Relaxed structures from a DFT study of SiI2OC(CH3)(CHC(CH3)(O)) adsorbed on Si-terminated CoSi2(111)

They can include metastable forms and reference structures, such as a clean host or a free molecule. Learned potentials proposed many of the starting structures, and made any amorphous part.

A slab (C5Co48H7I2O2Si97), relaxed in rev-vdW-DF2 with the first 72 atoms held:
161
Lattice="13.1029 0 0 -6.5515 11.3475 0 0 0 27.5" pbc="T T F"
Si 4.368 0 6
Si 10.919 0 6
Si 1.092 1.891 6
Si 7.643 1.891 6
Si -2.184 3.783 6
Si 4.368 3.783 6
Si 1.092 5.674 6
Si 7.643 5.674 6
Si -2.184 7.565 6
Si 4.368 7.565 6
Si -5.46 9.456 6
Si 1.092 9.456 6
Co 2.184 0 6.772
Co 8.735 0 6.772
Co -1.092 1.891 6.772
Co 5.46 1.891 6.772
Co 2.184 3.783 6.772
Co 8.735 3.783 6.772
Co -1.092 5.674 6.772
Co 5.459 5.674 6.772
Co -4.368 7.565 6.772
Co 2.184 7.565 6.772
Co -1.092 9.456 6.772
Co 5.459 9.456 6.772
Si 0 0 7.544
Si 6.551 0 7.544
Si 3.276 1.891 7.544
Si 9.827 1.891 7.544
Si 0 3.783 7.544
Si 6.551 3.783 7.544
Si -3.276 5.674 7.544
Si 3.276 5.674 7.544
Si 0 7.565 7.544
Si 6.551 7.565 7.544
Si -3.276 9.456 7.544
Si 3.276 9.456 7.544
Si 2.184 0 9.088
Si 8.735 0 9.088
Si -1.092 1.891 9.088
Si 5.46 1.891 9.088
Si 2.184 3.783 9.088
Si 8.735 3.783 9.088
Si -1.092 5.674 9.088
Si 5.459 5.674 9.088
Si -4.368 7.565 9.088
Si 2.184 7.565 9.088
Si -1.092 9.456 9.088
Si 5.459 9.456 9.088
Co 0 0 9.861
Co 6.551 0 9.861
Co 3.276 1.891 9.861
Co 9.827 1.891 9.861
Co 0 3.783 9.861
Co 6.551 3.783 9.861
Co -3.276 5.674 9.861
Co 3.276 5.674 9.861
Co 0 7.565 9.861
Co 6.551 7.565 9.861
Co -3.276 9.456 9.861
Co 3.276 9.456 9.861
Si 4.368 0 10.633
Si 10.919 0 10.633
Si 1.092 1.891 10.633
Si 7.643 1.891 10.633
Si -2.184 3.783 10.633
Si 4.368 3.783 10.633
Si 1.092 5.674 10.633
Si 7.643 5.674 10.633
Si -2.184 7.565 10.633
Si 4.368 7.565 10.633
Si -5.46 9.456 10.633
Si 1.092 9.456 10.633
Si 13.089 0.005 12.175
Si 3.243 1.894 12.187
Si 9.845 1.872 12.192
Si -0.007 3.774 12.18
Si 6.552 3.777 12.175
Si -3.265 5.654 12.187
Si 3.286 5.694 12.183
Si -0.005 7.568 12.178
Si 6.547 7.563 12.179
Si -3.299 9.453 12.183
Si 3.292 9.48 12.188
Si -0.003 11.345 12.176
Co 4.362 -0.001 12.921
Co 7.644 1.885 12.911
Co 4.365 3.784 12.918
Co 1.092 5.675 12.92
Co 7.645 5.667 12.918
Co -2.189 7.566 12.927
Co 1.093 9.458 12.922
Co 10.947 0.004 13.019
Co 1.047 1.889 13.003
Co 10.931 3.758 12.97
Co 4.38 7.593 12.962
Co 7.606 9.456 12.954
Si -4.376 11.343 13.649
Si 5.453 1.89 13.687
Si 2.18 3.791 13.672
Si 8.737 3.768 13.69
Si -1.087 5.667 13.69
Si 5.462 5.678 13.692
Si 2.187 7.577 13.678
Si 8.727 7.559 13.681
Si -1.098 9.455 13.699
Si 2.185 11.344 13.703
Si 11.996 1.894 13.846
Si 5.458 9.461 13.817
Si 7.61 1.883 15.199
Si 4.392 3.782 15.222
Si 1.102 5.692 15.23
Si 7.645 5.659 15.215
Si -2.173 7.569 15.235
Si 1.064 9.448 15.224
Si -2.15 11.341 15.227
Si 1.029 1.911 15.345
Si -2.174 3.781 15.299
Si 4.378 7.573 15.279
Si 7.632 9.444 15.268
Si 4.403 11.342 15.353
Co 2.216 -0.001 15.9
Co 2.208 3.795 15.943
Co 5.471 1.888 15.999
Co 8.715 3.785 15.985
Co -1.08 5.67 15.979
Co 5.466 5.67 15.989
Co -4.366 7.564 15.97
Co 2.186 7.57 15.964
Co -1.09 9.451 16.017
Co 2.171 11.324 15.992
Co 11.922 1.931 16.284
Co 5.465 9.43 16.276
Si 3.297 1.902 16.598
Si 9.669 1.88 16.608
Si -3.284 5.689 16.621
Si -3.275 9.459 16.646
Si 6.548 0.001 16.701
Si 6.548 3.777 16.698
Si 3.28 5.674 16.65
Si 6.606 7.479 16.694
Si 0.006 7.559 16.682
Si 3.195 9.448 16.695
Si -6.433 11.34 16.733
Si 0.104 3.869 16.772
C 11.988 1.434 18.503
O 0.032 3.587 18.477
Si 5.45 9.359 18.494
C 0.017 0.427 18.623
C -1.091 2.824 18.653
H 11.031 0.984 18.791
H -2.454 4.49 18.758
H 1.678 1.809 18.863
C 1.257 0.917 19.342
C 10.888 3.558 19.299
H 2.017 0.123 19.356
H 9.98 2.951 19.408
O 6.064 10.641 19.361
I 3.106 9.174 19.628
I 6.625 7.401 19.706
H -1.858 3.858 20.301
H 0.991 1.178 20.381

A slab (C5Co48H7I2O2Si97), relaxed in rev-vdW-DF2 with the first 72 atoms held:
161
Lattice="13.1029 0 0 -6.5515 11.3475 0 0 0 27.5" pbc="T T F"
Si 4.368 0 6
Si 10.919 0 6
Si 1.092 1.891 6
Si 7.643 1.891 6
Si -2.184 3.783 6
Si 4.368 3.783 6
Si 1.092 5.674 6
Si 7.643 5.674 6
Si -2.184 7.565 6
Si 4.368 7.565 6
Si -5.46 9.456 6
Si 1.092 9.456 6
Co 2.184 0 6.772
Co 8.735 0 6.772
Co -1.092 1.891 6.772
Co 5.46 1.891 6.772
Co 2.184 3.783 6.772
Co 8.735 3.783 6.772
Co -1.092 5.674 6.772
Co 5.459 5.674 6.772
Co -4.368 7.565 6.772
Co 2.184 7.565 6.772
Co -1.092 9.456 6.772
Co 5.459 9.456 6.772
Si 0 0 7.544
Si 6.551 0 7.544
Si 3.276 1.891 7.544
Si 9.827 1.891 7.544
Si 0 3.783 7.544
Si 6.551 3.783 7.544
Si -3.276 5.674 7.544
Si 3.276 5.674 7.544
Si 0 7.565 7.544
Si 6.551 7.565 7.544
Si -3.276 9.456 7.544
Si 3.276 9.456 7.544
Si 2.184 0 9.088
Si 8.735 0 9.088
Si -1.092 1.891 9.088
Si 5.46 1.891 9.088
Si 2.184 3.783 9.088
Si 8.735 3.783 9.088
Si -1.092 5.674 9.088
Si 5.459 5.674 9.088
Si -4.368 7.565 9.088
Si 2.184 7.565 9.088
Si -1.092 9.456 9.088
Si 5.459 9.456 9.088
Co 0 0 9.861
Co 6.551 0 9.861
Co 3.276 1.891 9.861
Co 9.827 1.891 9.861
Co 0 3.783 9.861
Co 6.551 3.783 9.861
Co -3.276 5.674 9.861
Co 3.276 5.674 9.861
Co 0 7.565 9.861
Co 6.551 7.565 9.861
Co -3.276 9.456 9.861
Co 3.276 9.456 9.861
Si 4.368 0 10.633
Si 10.919 0 10.633
Si 1.092 1.891 10.633
Si 7.643 1.891 10.633
Si -2.184 3.783 10.633
Si 4.368 3.783 10.633
Si 1.092 5.674 10.633
Si 7.643 5.674 10.633
Si -2.184 7.565 10.633
Si 4.368 7.565 10.633
Si -5.46 9.456 10.633
Si 1.092 9.456 10.633
Si 13.089 0.005 12.175
Si 3.243 1.894 12.187
Si 9.846 1.872 12.192
Si -0.006 3.775 12.18
Si 6.552 3.777 12.175
Si -3.264 5.654 12.187
Si 3.287 5.694 12.183
Si -0.005 7.568 12.178
Si 6.547 7.563 12.178
Si -3.299 9.453 12.183
Si 3.293 9.48 12.188
Si -0.002 11.345 12.176
Co 4.362 -0.001 12.921
Co 7.644 1.885 12.912
Co 4.365 3.784 12.918
Co 1.092 5.675 12.92
Co 7.645 5.667 12.918
Co -2.189 7.566 12.927
Co 1.093 9.459 12.922
Co 10.947 0.004 13.018
Co 1.047 1.889 13.003
Co 10.931 3.758 12.97
Co 4.38 7.593 12.962
Co 7.606 9.456 12.954
Si -4.376 11.343 13.649
Si 5.453 1.89 13.687
Si 2.18 3.791 13.671
Si 8.737 3.768 13.689
Si -1.087 5.667 13.689
Si 5.462 5.678 13.691
Si 2.187 7.578 13.678
Si 8.727 7.559 13.68
Si -1.097 9.456 13.699
Si 2.185 11.344 13.704
Si 11.996 1.894 13.847
Si 5.459 9.461 13.817
Si 7.611 1.883 15.199
Si 4.393 3.782 15.222
Si 1.102 5.692 15.23
Si 7.645 5.659 15.215
Si -2.173 7.57 15.235
Si 1.064 9.449 15.223
Si -2.149 11.341 15.227
Si 1.029 1.911 15.345
Si -2.173 3.781 15.3
Si 4.378 7.573 15.279
Si 7.632 9.444 15.268
Si 4.403 11.342 15.353
Co 2.216 0 15.9
Co 2.208 3.795 15.942
Co 5.472 1.888 15.999
Co 8.716 3.785 15.984
Co -1.08 5.671 15.978
Co 5.466 5.67 15.989
Co -4.366 7.565 15.969
Co 2.186 7.57 15.964
Co -1.09 9.452 16.017
Co 2.172 11.324 15.993
Co 11.922 1.93 16.285
Co 5.466 9.43 16.275
Si 3.297 1.902 16.597
Si 9.67 1.881 16.608
Si -3.283 5.689 16.62
Si -3.274 9.459 16.645
Si 6.548 0.001 16.701
Si 6.549 3.777 16.697
Si 3.28 5.674 16.65
Si 6.606 7.479 16.694
Si 0.007 7.559 16.682
Si 3.196 9.448 16.694
Si -6.433 11.339 16.733
Si 0.103 3.869 16.771
C 11.989 1.433 18.502
O 0.034 3.586 18.475
Si 5.453 9.357 18.493
C 0.017 0.426 18.623
C -1.091 2.823 18.648
H 11.031 0.983 18.788
H -2.453 4.489 18.752
H 1.679 1.808 18.862
C 1.257 0.916 19.343
C 10.888 3.558 19.294
H 2.017 0.122 19.358
H 9.981 2.951 19.403
O 6.063 10.64 19.361
I 3.119 9.149 19.636
I 6.648 7.4 19.693
H -1.857 3.859 20.295
H 0.992 1.18 20.38

A slab (C5Co48H7I2O2Si97), relaxed in rev-vdW-DF2 with the first 72 atoms held:
161
Lattice="13.1029 0 0 -6.5515 11.3475 0 0 0 27.5" pbc="T T F"
Si 4.368 0 6
Si 10.919 0 6
Si 1.092 1.891 6
Si 7.643 1.891 6
Si -2.184 3.783 6
Si 4.368 3.783 6
Si 1.092 5.674 6
Si 7.643 5.674 6
Si -2.184 7.565 6
Si 4.368 7.565 6
Si -5.46 9.456 6
Si 1.092 9.456 6
Co 2.184 0 6.772
Co 8.735 0 6.772
Co -1.092 1.891 6.772
Co 5.46 1.891 6.772
Co 2.184 3.783 6.772
Co 8.735 3.783 6.772
Co -1.092 5.674 6.772
Co 5.459 5.674 6.772
Co -4.368 7.565 6.772
Co 2.184 7.565 6.772
Co -1.092 9.456 6.772
Co 5.459 9.456 6.772
Si 0 0 7.544
Si 6.551 0 7.544
Si 3.276 1.891 7.544
Si 9.827 1.891 7.544
Si 0 3.783 7.544
Si 6.551 3.783 7.544
Si -3.276 5.674 7.544
Si 3.276 5.674 7.544
Si 0 7.565 7.544
Si 6.551 7.565 7.544
Si -3.276 9.456 7.544
Si 3.276 9.456 7.544
Si 2.184 0 9.088
Si 8.735 0 9.088
Si -1.092 1.891 9.088
Si 5.46 1.891 9.088
Si 2.184 3.783 9.088
Si 8.735 3.783 9.088
Si -1.092 5.674 9.088
Si 5.459 5.674 9.088
Si -4.368 7.565 9.088
Si 2.184 7.565 9.088
Si -1.092 9.456 9.088
Si 5.459 9.456 9.088
Co 0 0 9.861
Co 6.551 0 9.861
Co 3.276 1.891 9.861
Co 9.827 1.891 9.861
Co 0 3.783 9.861
Co 6.551 3.783 9.861
Co -3.276 5.674 9.861
Co 3.276 5.674 9.861
Co 0 7.565 9.861
Co 6.551 7.565 9.861
Co -3.276 9.456 9.861
Co 3.276 9.456 9.861
Si 4.368 0 10.633
Si 10.919 0 10.633
Si 1.092 1.891 10.633
Si 7.643 1.891 10.633
Si -2.184 3.783 10.633
Si 4.368 3.783 10.633
Si 1.092 5.674 10.633
Si 7.643 5.674 10.633
Si -2.184 7.565 10.633
Si 4.368 7.565 10.633
Si -5.46 9.456 10.633
Si 1.092 9.456 10.633
Si 13.101 0.001 12.182
Si 3.273 1.891 12.18
Si 9.835 1.873 12.189
Si 0.001 3.788 12.183
Si 6.548 3.776 12.182
Si 3.288 5.695 12.188
Si 9.827 5.666 12.168
Si 0.002 7.562 12.182
Si 6.543 7.569 12.169
Si -3.297 9.46 12.185
Si 3.279 9.454 12.184
Si -0.008 11.342 12.181
Co 1.09 1.896 12.931
Co 7.642 1.883 12.927
Co 4.364 3.783 12.931
Co 10.918 3.781 12.94
Co 1.098 5.679 12.935
Co 7.633 5.667 12.938
Co -2.181 7.566 12.94
Co 1.089 9.452 12.926
Co -2.193 11.344 12.933
Co 4.384 7.59 12.981
Co 7.611 9.461 12.986
Co 4.383 11.324 12.968
Si 8.729 7.551 13.599
Si 2.174 0.007 13.702
Si -1.086 1.888 13.695
Si 5.456 1.893 13.706
Si 2.186 3.791 13.707
Si 8.736 3.779 13.681
Si -1.094 5.673 13.7
Si 5.458 5.674 13.688
Si 2.188 7.574 13.709
Si -1.097 9.461 13.703
Si 2.186 11.339 13.689
Si 5.456 9.456 13.828
Si 4.37 0.015 15.242
Si 1.103 1.922 15.239
Si 7.634 1.886 15.235
Si 4.357 3.778 15.242
Si 1.095 5.677 15.245
Si 1.069 9.466 15.227
Si -2.176 3.79 15.266
Si 7.646 5.675 15.273
Si -2.153 7.563 15.27
Si 4.392 7.589 15.314
Si 7.587 9.473 15.326
Si 4.371 11.337 15.293
Co -4.35 7.594 15.819
Co 2.177 0.017 15.992
Co 8.729 0.003 15.979
Co -1.088 1.891 15.981
Co 5.453 1.89 16.014
Co 2.184 3.794 16.017
Co 8.743 3.779 15.965
Co -1.09 5.674 15.998
Co 5.448 5.668 15.963
Co 2.181 7.576 16
Co -1.087 9.473 16.014
Co 5.448 9.472 16.298
Si 6.558 3.771 16.627
Si -3.276 9.474 16.612
Si 6.555 0.012 16.699
Si 0.04 0.082 16.718
Si 3.276 1.906 16.698
Si 9.822 1.894 16.653
Si 0.003 3.789 16.687
Si 3.272 5.683 16.675
Si 9.793 5.695 16.737
Si 0.007 7.572 16.674
Si 3.185 9.463 16.692
Si 6.634 7.486 16.803
O 9.563 5.901 18.404
Si 5.371 9.507 18.502
C 6.94 7.339 18.802
H 7.277 5.199 18.994
H -1.551 7.624 19.009
H 5.554 5.685 19.074
C -3.626 7.083 19.101
C 8.314 7.765 19.224
C 6.578 5.964 19.358
O 5.985 8.26 19.395
I 0.102 0.233 19.571
I 3.142 9.779 19.729
C -2.349 7.49 19.759
H -4.752 8.693 19.8
H -2.467 8.423 20.324
H -2.013 6.693 20.442
H 6.65 6.005 20.457

A slab (C5Co48H7I2O2Si97), relaxed in rev-vdW-DF2 with the first 72 atoms held:
161
Lattice="13.1029 0 0 -6.5515 11.3475 0 0 0 27.5" pbc="T T F"
Si 4.368 0 6
Si 10.919 0 6
Si 1.092 1.891 6
Si 7.643 1.891 6
Si -2.184 3.783 6
Si 4.368 3.783 6
Si 1.092 5.674 6
Si 7.643 5.674 6
Si -2.184 7.565 6
Si 4.368 7.565 6
Si -5.46 9.456 6
Si 1.092 9.456 6
Co 2.184 0 6.772
Co 8.735 0 6.772
Co -1.092 1.891 6.772
Co 5.46 1.891 6.772
Co 2.184 3.783 6.772
Co 8.735 3.783 6.772
Co -1.092 5.674 6.772
Co 5.459 5.674 6.772
Co -4.368 7.565 6.772
Co 2.184 7.565 6.772
Co -1.092 9.456 6.772
Co 5.459 9.456 6.772
Si 0 0 7.544
Si 6.551 0 7.544
Si 3.276 1.891 7.544
Si 9.827 1.891 7.544
Si 0 3.783 7.544
Si 6.551 3.783 7.544
Si -3.276 5.674 7.544
Si 3.276 5.674 7.544
Si 0 7.565 7.544
Si 6.551 7.565 7.544
Si -3.276 9.456 7.544
Si 3.276 9.456 7.544
Si 2.184 0 9.088
Si 8.735 0 9.088
Si -1.092 1.891 9.088
Si 5.46 1.891 9.088
Si 2.184 3.783 9.088
Si 8.735 3.783 9.088
Si -1.092 5.674 9.088
Si 5.459 5.674 9.088
Si -4.368 7.565 9.088
Si 2.184 7.565 9.088
Si -1.092 9.456 9.088
Si 5.459 9.456 9.088
Co 0 0 9.861
Co 6.551 0 9.861
Co 3.276 1.891 9.861
Co 9.827 1.891 9.861
Co 0 3.783 9.861
Co 6.551 3.783 9.861
Co -3.276 5.674 9.861
Co 3.276 5.674 9.861
Co 0 7.565 9.861
Co 6.551 7.565 9.861
Co -3.276 9.456 9.861
Co 3.276 9.456 9.861
Si 4.368 0 10.633
Si 10.919 0 10.633
Si 1.092 1.891 10.633
Si 7.643 1.891 10.633
Si -2.184 3.783 10.633
Si 4.368 3.783 10.633
Si 1.092 5.674 10.633
Si 7.643 5.674 10.633
Si -2.184 7.565 10.633
Si 4.368 7.565 10.633
Si -5.46 9.456 10.633
Si 1.092 9.456 10.633
Si 6.539 0.005 12.178
Si 13.1 0.001 12.177
Si 3.295 1.876 12.186
Si 9.806 1.897 12.188
Si -0.001 3.779 12.179
Si 6.547 3.774 12.184
Si -3.261 5.69 12.181
Si 3.283 5.653 12.188
Si -0.001 7.56 12.181
Si 6.541 7.561 12.174
Si -3.252 9.484 12.189
Si 3.249 9.455 12.186
Co 10.916 0.003 12.921
Co 1.095 1.889 12.921
Co -2.184 3.785 12.929
Co 1.093 5.663 12.927
Co 7.646 5.673 12.907
Co 4.356 7.564 12.926
Co 7.639 9.453 12.906
Co 4.401 0.015 13.04
Co 7.614 1.891 12.976
Co 4.381 3.762 12.968
Co -2.167 7.589 12.953
Co 1.05 9.454 12.963
Si 12.008 1.891 13.7
Si 2.19 3.761 13.698
Si 8.737 3.79 13.699
Si -1.087 5.679 13.709
Si 5.461 5.674 13.698
Si -4.362 7.576 13.662
Si 2.171 7.557 13.686
Si 5.449 9.457 13.694
Si -4.37 11.342 13.67
Si 2.175 11.343 13.663
Si 5.462 1.904 13.837
Si -1.101 9.46 13.82
Si 1.07 1.879 15.232
Si -2.161 3.781 15.238
Si 1.101 5.634 15.231
Si 7.655 5.695 15.193
Si 4.362 7.575 15.233
Si 7.596 9.437 15.201
Si 4.383 11.344 15.231
Si 7.63 1.9 15.302
Si 4.367 3.78 15.293
Si -2.181 7.558 15.265
Si 1.061 9.436 15.286
Si 4.413 0.047 15.387
Co 8.723 7.554 15.942
Co -4.394 11.313 15.931
Co 2.196 11.339 15.925
Co 12.012 1.884 16.01
Co 2.195 3.739 15.996
Co 8.765 3.796 15.996
Co -1.078 5.667 16.015
Co 5.456 5.699 15.998
Co 2.172 7.552 15.973
Co 5.448 9.452 16.012
Co 5.479 2.004 16.256
Co -1.123 9.422 16.253
Si 9.839 1.889 16.646
Si 6.643 3.927 16.624
Si 3.257 5.678 16.633
Si -3.387 9.443 16.631
Si 0.015 3.77 16.703
Si -3.269 5.687 16.671
Si 0.039 7.489 16.723
Si 6.56 7.574 16.69
Si 3.264 9.456 16.651
Si 0.093 11.319 16.749
Si 6.555 11.336 16.686
Si 3.159 1.79 16.795
O 3.468 1.612 18.49
C 5.896 1.831 18.546
Si -1.337 9.437 18.469
C 6.427 0.414 18.64
C 4.604 2.324 18.72
H 6.661 2.559 18.844
H 3.577 4.207 18.831
H 8.447 1.097 19.085
O -1.09 10.89 19.244
C 4.368 3.65 19.36
H 5.274 4.263 19.434
C 7.701 0.391 19.477
H 1.597 10.734 19.474
I 0.265 7.733 19.672
I -3.507 8.849 19.669
H 3.986 3.447 20.376
H 7.455 0.669 20.516
